Relaxed structures: Cmcm YSi(010) on Fm-3m Ir(110)

2 cells of YSi(010) on 3 of Ir(110), with [001] along [001]; the film is strained by −0.1% and −4.9% in the plane and +1.2% along its normal. The learned potential PET-MAD placed the film on the substrate, for up to three pairs of terminations. DFT then relaxed up to 6 Å on each side of the interface, with the rest of the substrate held and the rest of the film rigid, and the same atoms of each slab alone.

The interface (27 Ir, 12 Si and 12 Y atoms), relaxed in r2SCAN+rVV10:
51
Lattice="0 3.8326 0 -8.1302 0 0 0 0 40.32" pbc="T T F"
Ir -8.125 3.831 7.144
Ir -5.415 3.831 7.144
Ir -2.705 3.831 7.144
Ir -6.771 1.916 8.343
Ir -4.061 1.916 8.343
Ir -1.351 1.916 8.343
Ir -8.129 3.832 9.741
Ir -5.418 3.832 9.741
Ir -2.708 3.832 9.741
Ir -6.775 1.916 11.121
Ir -4.065 1.916 11.121
Ir -1.355 1.916 11.121
Ir -5.42 0 12.441
Ir -2.71 0 12.441
Ir 0 0 12.441
Ir -6.765 1.916 13.813
Ir -4.075 1.916 13.813
Ir -1.355 1.916 13.81
Ir -2.727 0 15.164
Ir -8.114 3.832 15.164
Ir -5.421 3.832 15.249
Ir -1.356 1.916 16.466
Ir -6.773 1.915 16.584
Ir -4.069 1.916 16.584
Ir -2.656 3.832 17.799
Ir -0.056 3.832 17.799
Ir -5.421 3.832 18.007
Y -7.261 1.915 19.564
Y -3.583 1.915 19.564
Si -1.356 3.832 19.879
Si -5.422 3.832 20.498
Si -1.357 1.915 21.589
Si -5.422 1.915 22.036
Y -7.521 3.831 22.645
Y -3.323 3.831 22.645
Y -5.422 1.915 24.894
Y -1.357 1.915 24.894
Si -7.454 3.829 25.621
Si -3.389 3.829 25.621
Si -7.454 1.914 27.198
Si -3.389 1.914 27.198
Y -5.421 3.831 27.926
Y -1.356 3.831 27.926
Y -7.453 1.914 30.201
Y -3.388 1.914 30.201
Si -5.423 3.831 30.949
Si -1.357 3.831 30.949
Si -5.422 1.915 32.498
Si -1.357 1.915 32.498
Y -7.454 0.001 33.187
Y -3.389 0.001 33.187

The strained slab of Cmcm YSi(010) alone (12 Si and 12 Y atoms), relaxed in r2SCAN+rVV10:
24
Lattice="0 3.8326 0 -8.1302 0 0 0 0 26.88" pbc="T T F"
Y -7.457 1.902 6.663
Y -3.392 1.902 6.663
Si -5.425 3.818 7.324
Si -1.36 3.818 7.324
Si -5.425 1.902 8.904
Si -1.36 1.902 8.904
Y -7.457 3.818 9.623
Y -3.392 3.818 9.623
Y -5.425 1.901 11.924
Y -1.36 1.901 11.924
Si -7.458 3.816 12.651
Si -3.393 3.816 12.651
Si -7.458 1.901 14.228
Si -3.393 1.901 14.228
Y -5.425 3.817 14.956
Y -1.36 3.817 14.956
Y -7.456 1.901 17.231
Y -3.391 1.901 17.231
Si -5.426 3.817 17.978
Si -1.361 3.817 17.978
Si -5.426 1.901 19.528
Si -1.361 1.901 19.528
Y -7.457 3.82 20.217
Y -3.392 3.82 20.217
